Relaxed surfaces of ZnGeGa6P8 (P-42m)

Miller indices refer to the conventional cell with roughly a = 5.4 Å, c = 10.9 Å. A slab's termination, or an adsorbate's site, needn't be the most stable one. Unless it was free, the lattice is the bulk crystal's, which may come from another functional.

A (110) slab (18 Ga, 3 Ge, 24 P and 3 Zn atoms), relaxed in r2SCAN with the first 16 atoms held:
48
Lattice="7.7102 0 0 0 10.8503 0 0 0 23.5922" pbc="T T F"
P 0 1.338 10.836
P 3.855 1.338 10.843
Ga 1.928 2.701 10.84
Ga 5.783 2.701 10.84
P 3.855 6.788 10.825
Ga 1.928 8.15 10.84
Ga 5.783 8.15 10.84
P 0 6.788 10.854
Zn 0 0 12.767
Ge 3.855 0 12.767
P 1.913 4.063 12.767
P 5.797 4.063 12.767
Ga 0 5.425 12.767
Ga 3.855 5.425 12.767
P 1.931 9.512 12.767
P 5.779 9.512 12.767
P 3.855 1.251 6.668
P 0 6.615 6.781
P 3.855 6.701 6.826
P 0 1.169 6.89
Ga 1.986 2.339 7.386
Ga 5.725 2.339 7.386
Ga 1.89 7.788 7.402
Ga 5.82 7.788 7.402
Zn 3.855 0.103 8.784
Ga 3.855 5.46 8.844
P 1.938 4.086 8.916
P 5.772 4.086 8.916
Ga 0 5.445 8.858
P 1.948 9.545 8.916
P 5.762 9.545 8.916
Ge 0 10.836 8.899
P 0 1.385 14.698
P 3.855 1.353 14.684
P 0 6.82 14.662
P 3.855 6.81 14.719
Ga 1.931 8.178 14.748
Ga 5.78 8.178 14.748
Ga 1.944 2.732 14.752
Ga 5.766 2.732 14.752
Ga 0 5.064 16.189
Ga 3.855 5.055 16.227
Ge 0 10.485 16.175
Zn 3.855 10.491 16.237
P 1.927 3.927 16.807
P 5.783 3.927 16.807
P 1.877 9.384 16.796
P 5.833 9.384 16.796

A (103) slab (48 Ga, 8 Ge, 64 P and 8 Zn atoms), relaxed in r2SCAN:
128
Lattice="10.9039 0 0 0 19.6276 0 0 0 25.9955" pbc="T T F"
P 9.847 9.527 7.119
P 1.289 19.286 7.24
Ga 1.174 8.852 7.329
P 3.675 9.084 7.283
Ge 2.041 17.12 7.575
P 7.572 18.588 7.618
P 6.801 3.191 7.919
P 1.346 3.405 7.946
P 3.763 13.152 7.867
P 9.327 13.317 7.884
Ga 4.775 11.064 7.997
Ga 7.99 1.202 8.245
Ga 2.48 1.394 8.18
Ga 10.603 11.42 8.171
P 6.785 7.088 8.55
Zn 10.493 15.209 8.584
Zn 5.065 14.836 8.727
P 4.115 16.978 8.709
P 9.195 17.356 8.727
Ga 7.879 5.059 8.844
Ga 2.562 5.08 8.927
P 1.415 7.111 8.954
Ga 8.317 8.872 8.994
Ga 5.672 18.712 9.188
Ga 10.892 18.914 9.222
P 6.805 10.809 9.345
Ga 2.865 8.936 9.478
P 4.267 1.014 9.603
P 1.41 10.946 9.71
P 9.682 1.191 9.79
Ge 8.116 12.797 9.802
Ga 5.579 2.937 9.944
Ge 2.695 12.876 9.902
Ga 0.132 3.075 9.977
P 1.303 14.785 10.249
P 6.812 14.7 10.258
P 4.282 4.851 10.441
P 9.602 4.866 10.43
Ga 5.659 6.809 10.625
Ga 2.78 16.599 10.681
Ga 8.156 16.637 10.723
Ga 10.881 6.805 10.8
P 9.54 8.702 11.05
P 1.388 18.461 11.077
P 6.819 18.487 11.228
P 4.25 8.631 11.269
Zn 5.572 10.581 11.387
Ga 2.802 0.692 11.504
Zn 10.9 10.545 11.537
Ga 8.218 0.748 11.624
P 9.5 12.421 11.731
P 4.13 12.454 11.759
P 1.447 2.617 11.882
P 6.826 2.633 11.948
Ga 5.523 14.303 12.208
Ga 10.889 14.296 12.159
Ga 2.816 4.488 12.313
Ga 8.242 4.492 12.346
P 4.164 16.209 12.543
P 6.879 6.404 12.627
P 9.558 16.2 12.555
P 1.415 6.362 12.66
Ge 8.231 8.3 12.935
Ga 0.011 18.072 12.931
Ge 2.779 8.239 13.06
Ga 5.463 18.095 13.064
P 6.867 10.177 13.335
P 4.106 0.34 13.44
P 1.427 10.136 13.368
P 9.616 0.33 13.452
Ga 2.79 12.048 13.649
Ga 8.268 12.052 13.683
Ga 0.071 2.236 13.788
Ga 5.437 2.243 13.836
P 1.374 13.906 14.047
P 6.899 13.922 14.113
P 9.582 4.085 14.236
P 4.048 4.118 14.264
Ga 2.766 15.792 14.372
Zn 5.448 5.994 14.458
Ga 8.254 15.847 14.491
Zn 0.12 5.959 14.609
P 9.702 7.909 14.727
P 1.367 17.68 14.768
P 4.088 7.838 14.946
P 6.84 17.706 14.919
Ga 5.429 9.734 15.196
Ga 2.704 19.53 15.272
Ga 8.232 19.568 15.314
Ga 0.207 9.731 15.371
P 4.15 11.673 15.566
P 9.734 11.689 15.555
P 1.36 1.839 15.738
P 6.755 1.754 15.747
Ga 5.584 13.464 16.019
Ge 8.147 3.664 16.094
Ga 0.127 13.603 16.052
Ge 2.664 3.742 16.194
P 4.23 15.349 16.205
P 6.862 5.594 16.286
P 9.719 15.526 16.392
Ga 8.317 7.604 16.518
P 1.353 5.731 16.651
Ga 5.441 17.253 16.774
Ga 0.22 17.455 16.807
Ga 2.865 7.667 17.002
P 6.867 9.429 17.042
Ga 8.014 11.459 17.068
Ga 2.427 11.481 17.152
Zn 10.517 1.703 17.269
P 3.743 18.811 17.269
P 9.567 19.189 17.287
Zn 5.042 1.331 17.411
P 1.333 9.451 17.445
Ga 5.151 5.119 17.825
Ga 7.932 15.145 17.815
Ga 2.538 15.337 17.75
Ga 10.227 5.476 17.999
P 3.875 3.222 18.112
P 9.215 3.388 18.128
P 6.798 13.134 18.05
P 1.349 13.349 18.077
P 2.12 17.579 18.377
Ge 7.493 19.047 18.421
P 9.126 7.456 18.712
Ga 6.626 7.687 18.667
P 6.74 16.881 18.755
P 4.395 7.013 18.877

A (102) slab (18 Ga, 3 Ge, 24 P and 3 Zn atoms), relaxed in r2SCAN with the first 16 atoms held:
48
Lattice="5.4519 0 0 0 15.3826 0 0 0 23.5794" pbc="T T F"
Ga 2.726 1.894 10.826
P 1.353 3.829 10.823
Ga 2.726 5.749 10.835
P 1.366 7.677 10.837
Ge 2.726 9.586 10.826
P 1.366 11.494 10.816
Ga 2.726 13.423 10.818
P 1.353 15.343 10.829
Zn 0 7.653 12.749
P 4.086 9.566 12.735
Ga 0 11.491 12.741
P 4.099 13.425 12.738
Ga 0 15.345 12.749
P 4.099 1.882 12.761
Ga 0 3.816 12.758
P 4.086 5.741 12.764
P 1.299 11.564 6.719
P 1.242 3.82 6.771
P 1.202 7.689 6.766
P 1.253 15.311 6.81
Ga 2.389 1.91 7.383
Ga 2.375 5.767 7.378
Ga 2.365 9.593 7.381
Ge 2.394 13.411 7.408
Ga 0.051 3.833 8.839
Zn 0.054 11.498 8.841
P 4.128 1.912 8.889
P 4.128 5.746 8.905
Ga 0.038 7.676 8.854
P 4.111 9.604 8.905
P 4.127 13.409 8.888
Ga 0.002 15.359 8.879
P 1.402 7.632 14.639
P 1.376 3.807 14.69
Ge 2.739 5.704 14.722
Ga 2.749 9.561 14.734
P 1.384 11.486 14.654
Ga 2.734 13.429 14.734
P 1.382 15.361 14.657
Ga 2.785 1.901 14.788
Ga 5.088 7.631 16.137
Zn 5.08 3.783 16.228
Ga 5.083 11.509 16.166
Ga 5.063 15.359 16.188
P 3.9 5.74 16.711
P 3.99 9.572 16.742
P 3.949 1.86 16.811
P 3.945 13.41 16.763

A (211) slab (30 Ga, 5 Ge, 40 P and 5 Zn atoms), relaxed in r2SCAN with the first 28 atoms held:
80
Lattice="12.143 0 0 4.8956 11.1647 0 0 0 25.5294" pbc="T T F"
P 9.113 0.667 10.841
P 5.471 6.269 10.839
Ga 2.413 2.935 11.13
Ga 10.954 8.508 11.136
P 13.952 5.198 11.423
P 10.353 10.773 11.418
Ge 10.919 1.868 11.728
Ga 7.295 7.45 11.728
P 10.334 4.117 12.028
P 6.685 9.699 12.019
Ga 7.282 0.8 12.325
Ga 3.637 6.392 12.32
P 6.672 3.059 12.635
P 15.174 8.653 12.619
Zn 12.143 5.325 12.917
Ga 8.519 10.907 12.917
P 3.023 2.017 13.218
P 11.56 7.581 13.22
Ga 8.506 4.257 13.514
Ga 4.861 9.849 13.509
P 11.504 0.947 13.802
P 7.905 6.522 13.797
Ga 4.848 3.199 14.107
Ge 13.367 8.781 14.107
P 4.238 5.448 14.398
P 12.782 11.031 14.407
Ga 1.189 2.141 14.699
Ga 9.73 7.714 14.704
P 10.282 1.509 7.138
P 6.598 7.207 7.066
Ga 6.584 4.985 7.553
P 6.6 0.475 7.679
P 2.911 6.094 7.678
Ge 15.107 10.518 7.665
Ga 4.254 4.257 7.943
Ga 12.743 9.803 8.036
P 11.53 5.041 8.234
P 7.877 10.61 8.252
Zn 11.761 2.755 8.415
Ga 8.058 8.33 8.456
Ga 8.425 1.609 8.663
Ga 4.795 7.193 8.663
P 7.943 3.882 9.067
P 4.34 9.452 9.127
Ga 4.867 0.396 9.264
Ge 13.365 5.98 9.281
P 4.248 2.705 9.669
P 12.796 8.245 9.712
Ga 9.846 5.046 9.867
Ga 6.212 10.666 9.894
P 12.744 1.73 10.253
P 9.141 7.285 10.261
Ga 6.077 3.975 10.565
Zn 14.587 9.564 10.571
P 12.778 4.409 14.893
P 9.156 9.976 14.914
Ga 6.069 6.626 15.339
Zn 9.721 0.98 15.401
P 9.181 3.289 15.648
P 5.56 8.928 15.631
Ga 14.523 5.585 15.942
Ga 10.927 11.052 16.005
P 13.991 7.946 16.236
P 5.504 2.318 16.254
Ge 11.079 4.481 16.437
Ga 7.494 9.992 16.512
P 1.907 1.059 16.717
Ga 7.215 3.886 16.739
P 10.467 6.68 16.749
Ga 15.745 9.476 16.736
Ga 3.403 2.736 17.23
Zn 11.967 8.361 17.325
P 6.525 5.888 17.591
P 10.184 0.261 17.685
Ga 12.065 1.562 17.745
Ga 8.454 7.172 17.743
P 2.251 4.519 18.132
P 10.78 10.101 18.193
P 12.257 3.815 18.414
P 8.659 9.354 18.474

A (110) slab (36 Ga, 6 Ge, 48 P and 6 Zn atoms), relaxed in r2SCAN:
96
Lattice="7.7102 0 0 0 21.7006 0 0 0 25.5343" pbc="T T F"
P 3.855 1.295 6.663
P 0 6.682 6.763
P 3.855 6.773 6.82
P 0 1.21 6.906
Ga 1.979 2.344 7.397
Ga 5.731 2.344 7.397
Ga 1.888 7.825 7.412
Ga 5.822 7.825 7.412
P 1.925 14.865 8.741
P 5.785 14.865 8.741
P 1.901 20.289 8.717
P 5.809 20.289 8.717
Zn 3.855 21.67 8.688
Ga 0 5.47 8.833
Ga 3.855 5.473 8.816
P 1.936 4.126 8.915
P 5.774 4.126 8.915
P 1.9 9.615 8.909
P 5.81 9.615 8.909
Ge 0 21.623 8.881
Ge 0 10.935 9.042
Zn 3.855 10.736 9.314
Ga 3.855 16.005 9.337
Ga 0 16.018 9.37
P 3.855 1.363 10.724
Ga 1.933 19.138 10.707
Ga 5.777 19.138 10.707
P 0 1.404 10.815
P 3.855 6.83 10.78
P 0 6.869 10.797
Ga 1.922 13.696 10.798
Ga 5.788 13.696 10.798
P 3.855 17.754 10.848
Ga 1.934 2.749 10.859
Ga 5.776 2.749 10.859
Ga 1.943 8.204 10.918
Ga 5.767 8.204 10.918
P 0 12.296 10.888
P 3.855 12.335 10.933
P 0 17.764 10.906
Zn 0 0.045 12.699
Ge 3.855 0.101 12.677
Ga 0 5.52 12.725
P 1.943 20.442 12.734
P 5.768 20.442 12.734
P 1.916 4.15 12.758
P 5.794 4.15 12.758
Ga 3.855 5.517 12.755
P 1.943 9.592 12.801
P 5.768 9.592 12.801
Zn 0 10.896 12.835
P 1.916 15 12.776
P 5.794 15 12.776
Ga 0 16.371 12.809
Ga 3.855 16.368 12.779
Ge 3.855 10.951 12.857
P 0 1.446 14.646
P 3.855 1.484 14.602
P 0 6.913 14.629
Ga 1.943 19.054 14.616
Ga 5.767 19.054 14.616
Ga 1.922 2.846 14.737
Ga 5.788 2.846 14.737
P 3.855 6.904 14.686
P 0 12.254 14.72
Ga 1.934 13.6 14.676
Ga 5.776 13.6 14.676
P 0 17.719 14.737
Ga 1.933 8.287 14.827
Ga 5.777 8.287 14.827
P 3.855 12.214 14.811
P 3.855 17.68 14.755
Ga 0 5.168 16.164
Ga 3.855 5.155 16.197
Zn 3.855 21.587 16.22
Ge 0 0.084 16.493
P 1.936 14.977 16.62
P 5.774 14.977 16.62
P 1.9 20.465 16.625
P 5.81 20.465 16.625
Ge 0 10.772 16.653
Ga 0 16.32 16.701
Ga 3.855 16.324 16.718
P 1.925 4.015 16.793
P 5.785 4.015 16.793
P 1.901 9.439 16.818
P 5.809 9.439 16.818
Zn 3.855 10.819 16.846
Ga 1.979 13.195 18.137
Ga 5.731 13.195 18.137
Ga 1.888 18.675 18.122
Ga 5.822 18.675 18.122
P 0 12.06 18.628
P 3.855 17.624 18.715
P 0 17.532 18.771
P 3.855 12.145 18.871

A (110) slab (36 Ga, 6 Ge, 48 P and 6 Zn atoms), relaxed in r2SCAN:
96
Lattice="7.7102 0 0 0 21.7006 0 0 0 25.5343" pbc="T T F"
P 3.855 1.3 6.662
P 0 6.68 6.76
P 3.855 6.769 6.813
P 0 1.208 6.91
Ga 1.978 2.347 7.396
Ga 5.732 2.347 7.396
Ga 1.89 7.826 7.409
Ga 5.82 7.826 7.409
P 1.926 14.863 8.746
P 5.784 14.863 8.746
Zn 3.855 21.682 8.687
Ga 0 5.47 8.827
Ga 3.855 5.475 8.81
P 1.907 20.318 8.756
P 5.804 20.318 8.756
P 1.936 4.126 8.913
P 5.774 4.126 8.913
P 1.89 9.615 8.903
P 5.82 9.615 8.903
Ge 0 21.629 8.888
Ge 0 10.977 8.972
Zn 3.855 10.721 9.302
Ga 3.855 16 9.345
Ga 0 16.012 9.375
P 3.855 1.359 10.735
Ga 1.932 19.132 10.727
Ga 5.778 19.132 10.727
P 0 1.403 10.823
P 3.855 6.831 10.773
P 0 6.864 10.793
Ga 1.916 13.685 10.8
Ga 5.794 13.685 10.8
Ga 1.932 2.748 10.856
Ga 5.778 2.748 10.856
Ga 1.94 8.205 10.899
Ga 5.77 8.205 10.899
P 0 12.284 10.878
P 3.855 12.327 10.924
P 0 17.759 10.909
P 3.855 17.751 10.855
Zn 0 0.047 12.711
Ge 3.855 0.092 12.691
Ga 0 5.514 12.718
Ga 3.855 5.518 12.746
P 1.94 20.439 12.747
P 5.771 20.439 12.747
P 1.919 4.146 12.757
P 5.791 4.146 12.757
P 1.94 9.588 12.787
P 5.771 9.588 12.787
Zn 0 10.897 12.823
Ge 3.855 10.943 12.844
P 1.919 14.997 12.777
P 5.791 14.997 12.777
Ga 0 16.364 12.816
Ga 3.855 16.368 12.789
P 3.855 1.477 14.611
P 0 6.909 14.625
Ga 1.94 19.056 14.636
Ga 5.77 19.056 14.636
P 0 1.434 14.656
Ga 1.916 2.835 14.734
Ga 5.794 2.835 14.734
P 3.855 6.901 14.68
P 0 12.253 14.711
Ga 1.932 13.599 14.679
Ga 5.778 13.599 14.679
P 0 17.714 14.741
Ga 1.932 8.282 14.807
Ga 5.778 8.282 14.807
P 3.855 12.21 14.799
P 3.855 17.682 14.762
Ga 3.855 5.149 16.189
Ga 0 5.161 16.16
Zn 3.855 21.571 16.232
Ge 0 0.126 16.562
Ge 0 10.778 16.647
P 1.936 14.976 16.621
P 5.774 14.976 16.621
P 1.89 20.466 16.631
P 5.82 20.466 16.631
Ga 0 16.321 16.707
Ga 3.855 16.325 16.725
P 1.926 4.013 16.789
P 5.784 4.013 16.789
P 1.907 9.468 16.779
P 5.804 9.468 16.779
Zn 3.855 10.832 16.847
Ga 1.978 13.198 18.139
Ga 5.732 13.198 18.139
Ga 1.89 18.677 18.126
Ga 5.82 18.677 18.126
P 0 12.058 18.624
P 3.855 17.619 18.721
P 0 17.53 18.774
P 3.855 12.15 18.872
